Relaxed structures: Fm-3m LiCl(100) on Cmc21 K2S3(010)

4 cells of LiCl(100) on 1 of K2S3(010), with [01-1] along [100]; the film is strained by +2.2% and +1.2% in the plane and −0.9% along its normal. The learned potential PET-MAD placed the film on the substrate, for up to three pairs of terminations. DFT then relaxed up to 6 Å on each side of the interface, with the rest of the substrate held and the rest of the film rigid, and the same atoms of each slab alone.

The interface (32 Cl, 16 K, 32 Li and 24 S atoms), relaxed in r2SCAN+rVV10:
104
Lattice="7.2722 0 0 0 7.3464 0 0 0 51.84" pbc="T T F"
K 7.259 7.215 6.743
K 3.628 2.218 6.895
S 1.964 4.879 7.343
S 5.305 4.864 7.351
S 3.638 6.049 7.778
S 7.269 2.369 8.695
S 1.675 1.192 9.141
S 5.589 1.197 9.137
K 0.001 5.654 9.738
K 3.631 3.748 10.012
K 3.636 0.01 11.479
K 0 2.042 11.779
S 1.663 4.859 12.328
S 5.609 4.859 12.328
S 0 6.037 12.778
S 3.636 2.363 13.649
S 1.973 1.186 14.099
S 5.3 1.186 14.099
K 3.636 5.715 14.648
K 0 3.683 14.948
K 0 0.01 16.415
K 3.636 2.042 16.715
S 1.973 4.859 17.263
S 5.3 4.859 17.263
S 3.636 6.037 17.714
S 0 2.363 18.584
S 1.663 1.186 19.035
S 5.609 1.186 19.035
K 0 5.715 19.584
K 3.635 3.701 19.865
K 3.637 0.067 21.421
K 0.004 1.996 21.676
S 1.681 4.901 22.17
S 5.598 4.888 22.156
S 7.269 6.078 22.599
S 3.651 2.339 23.626
S 5.306 1.143 24.093
S 1.951 1.235 24.139
K 7.247 3.744 24.619
K 3.643 5.676 24.578
Li 5.524 0.796 26.582
Li 1.988 1.522 26.624
Cl 6.929 6.093 26.797
Cl 3.315 3.499 27.097
Cl 7.007 2.561 27.376
Cl 3.373 7.034 27.36
Li 5.471 4.406 27.668
Li 1.775 5.262 27.655
Li 7.078 2.851 29.94
Cl 1.534 4.887 29.929
Cl 5.213 4.857 29.929
Li 3.442 6.842 29.923
Cl 1.592 1.178 29.992
Cl 5.222 1.181 29.993
Li 3.374 2.98 29.954
Li 7.012 6.759 30.059
Li 1.58 1.187 32.477
Li 5.216 1.187 32.477
Cl 3.398 3.023 32.477
Cl 7.034 3.023 32.477
Li 1.58 4.86 32.477
Li 5.216 4.86 32.477
Cl 3.398 6.697 32.477
Cl 7.034 6.697 32.477
Cl 1.58 1.187 34.995
Cl 5.216 1.187 34.995
Li 3.398 3.023 34.995
Li 7.034 3.023 34.995
Cl 1.58 4.86 34.995
Cl 5.216 4.86 34.995
Li 3.398 6.697 34.995
Li 7.034 6.697 34.995
Li 1.58 1.187 37.514
Li 5.216 1.187 37.514
Cl 3.398 3.023 37.514
Cl 7.034 3.023 37.514
Li 1.58 4.86 37.514
Li 5.216 4.86 37.514
Cl 3.398 6.697 37.514
Cl 7.034 6.697 37.514
Cl 1.58 1.187 40.032
Cl 5.216 1.187 40.032
Li 3.398 3.023 40.032
Li 7.034 3.023 40.032
Cl 1.58 4.86 40.032
Cl 5.216 4.86 40.032
Li 3.398 6.697 40.032
Li 7.034 6.697 40.032
Cl 3.398 3.021 42.522
Cl 7.034 3.021 42.522
Cl 3.398 6.694 42.522
Cl 7.034 6.694 42.522
Li 1.591 1.194 42.587
Li 5.227 1.194 42.587
Li 1.591 4.867 42.587
Li 5.227 4.867 42.587
Li 3.401 3.027 44.93
Li 7.037 3.027 44.93
Li 3.401 6.701 44.93
Li 7.037 6.701 44.93
Cl 1.583 1.184 45.104
Cl 5.219 1.184 45.104
Cl 1.583 4.857 45.104
Cl 5.219 4.857 45.104

The strained slab of Fm-3m LiCl(100) alone (32 Cl and 32 Li atoms), relaxed in r2SCAN+rVV10:
64
Lattice="7.2722 0 0 0 7.3464 0 0 0 30.72" pbc="T T F"
Cl 3.403 3.017 6.511
Cl 7.039 3.017 6.511
Cl 3.403 6.69 6.511
Cl 7.039 6.69 6.511
Li 1.583 1.184 6.685
Li 5.219 1.184 6.685
Li 1.583 4.857 6.685
Li 5.219 4.857 6.685
Li 3.401 3.021 9.029
Li 7.037 3.021 9.029
Li 3.401 6.694 9.029
Li 7.037 6.694 9.029
Cl 1.585 1.182 9.092
Cl 5.221 1.182 9.092
Cl 1.585 4.855 9.092
Cl 5.221 4.855 9.092
Li 1.584 1.184 11.582
Li 5.22 1.184 11.582
Cl 3.402 3.021 11.582
Cl 7.038 3.021 11.582
Li 1.584 4.857 11.582
Li 5.22 4.857 11.582
Cl 3.402 6.694 11.582
Cl 7.038 6.694 11.582
Cl 1.584 1.184 14.1
Cl 5.22 1.184 14.1
Li 3.402 3.021 14.1
Li 7.038 3.021 14.1
Cl 1.584 4.857 14.1
Cl 5.22 4.857 14.1
Li 3.402 6.694 14.1
Li 7.038 6.694 14.1
Li 1.584 1.184 16.619
Li 5.22 1.184 16.619
Cl 3.402 3.021 16.619
Cl 7.038 3.021 16.619
Li 1.584 4.857 16.619
Li 5.22 4.857 16.619
Cl 3.402 6.694 16.619
Cl 7.038 6.694 16.619
Cl 1.584 1.184 19.137
Cl 5.22 1.184 19.137
Li 3.402 3.021 19.137
Li 7.038 3.021 19.137
Cl 1.584 4.857 19.137
Cl 5.22 4.857 19.137
Li 3.402 6.694 19.137
Li 7.038 6.694 19.137
Cl 3.401 3.018 21.627
Cl 7.038 3.018 21.627
Cl 3.401 6.691 21.627
Cl 7.038 6.691 21.627
Li 1.595 1.192 21.692
Li 5.231 1.192 21.692
Li 1.595 4.865 21.692
Li 5.231 4.865 21.692
Li 3.405 3.025 24.035
Li 7.041 3.025 24.035
Li 3.405 6.698 24.035
Li 7.041 6.698 24.035
Cl 1.587 1.182 24.209
Cl 5.223 1.182 24.209
Cl 1.587 4.855 24.209
Cl 5.223 4.855 24.209

The interface (32 Cl, 16 K, 32 Li and 24 S atoms), relaxed in r2SCAN+rVV10:
104
Lattice="7.2722 0 0 0 7.3464 0 0 0 53.76" pbc="T T F"
S 0.013 2.17 7.443
S 1.71 1.093 7.973
S 5.565 1.124 7.954
K 7.266 5.798 8.253
K 3.621 3.394 8.871
K 3.641 7.344 10.292
K 0.001 2.008 10.495
S 5.591 4.847 10.933
S 1.674 4.85 10.935
S 7.267 6.008 11.398
S 3.635 2.368 12.349
S 1.973 1.186 12.799
S 5.3 1.186 12.799
K 3.636 5.715 13.348
K 0 3.683 13.647
K 0 0.01 15.115
K 3.636 2.042 15.414
S 1.973 4.859 15.963
S 5.3 4.859 15.963
S 3.636 6.037 16.414
S 0 2.363 17.284
S 1.663 1.186 17.735
S 5.609 1.186 17.735
K 0 5.715 18.283
K 3.636 3.683 18.583
K 3.636 0.01 20.05
K 0 2.042 20.35
S 1.663 4.859 20.899
S 5.609 4.859 20.899
S 7.268 6.051 21.341
S 3.592 2.322 22.38
S 1.929 1.122 22.818
S 5.296 1.189 22.798
K 3.625 5.735 23.171
K 0.15 3.684 23.401
K 7.023 7.19 25.197
S 5.363 4.478 25.383
K 3.438 2.03 25.629
S 2.026 5.087 25.829
S 3.981 5.775 26.199
Cl 6.563 0.071 28.355
Li 1.401 5.33 28.366
Cl 2.892 0.184 28.619
Li 4.904 5.377 28.599
Cl 3.136 3.556 28.745
Cl 6.755 3.632 28.688
Li 4.924 1.837 28.938
Li 1.17 1.859 28.928
Cl 1.231 5.533 31.144
Cl 4.872 5.543 31.133
Li 3.011 7.341 31.149
Li 3.05 3.702 31.205
Li 6.714 3.732 31.174
Li 6.687 7.3 31.217
Cl 1.196 1.826 31.268
Cl 4.888 1.808 31.261
Cl 3.047 0.003 33.718
Cl 6.683 0.003 33.718
Li 1.229 1.84 33.718
Li 4.865 1.84 33.718
Cl 3.047 3.676 33.718
Cl 6.683 3.676 33.718
Li 1.229 5.513 33.718
Li 4.865 5.513 33.718
Li 3.047 0.003 36.236
Li 6.683 0.003 36.236
Cl 1.229 1.84 36.236
Cl 4.865 1.84 36.236
Li 3.047 3.676 36.236
Li 6.683 3.676 36.236
Cl 1.229 5.513 36.236
Cl 4.865 5.513 36.236
Cl 3.047 0.003 38.755
Cl 6.683 0.003 38.755
Li 1.229 1.84 38.755
Li 4.865 1.84 38.755
Cl 3.047 3.676 38.755
Cl 6.683 3.676 38.755
Li 1.229 5.513 38.755
Li 4.865 5.513 38.755
Li 3.047 0.003 41.273
Li 6.683 0.003 41.273
Cl 1.229 1.84 41.273
Cl 4.865 1.84 41.273
Li 3.047 3.676 41.273
Li 6.683 3.676 41.273
Cl 1.229 5.513 41.273
Cl 4.865 5.513 41.273
Cl 3.046 0 43.763
Cl 6.683 0 43.763
Li 1.239 1.847 43.828
Li 4.875 1.847 43.828
Cl 3.046 3.673 43.763
Cl 6.683 3.673 43.763
Li 1.239 5.52 43.828
Li 4.875 5.52 43.828
Li 3.05 0.007 46.171
Li 6.686 0.007 46.171
Li 3.05 3.68 46.171
Li 6.686 3.68 46.171
Cl 1.232 1.837 46.345
Cl 4.868 1.837 46.345
Cl 1.232 5.51 46.345
Cl 4.868 5.51 46.345
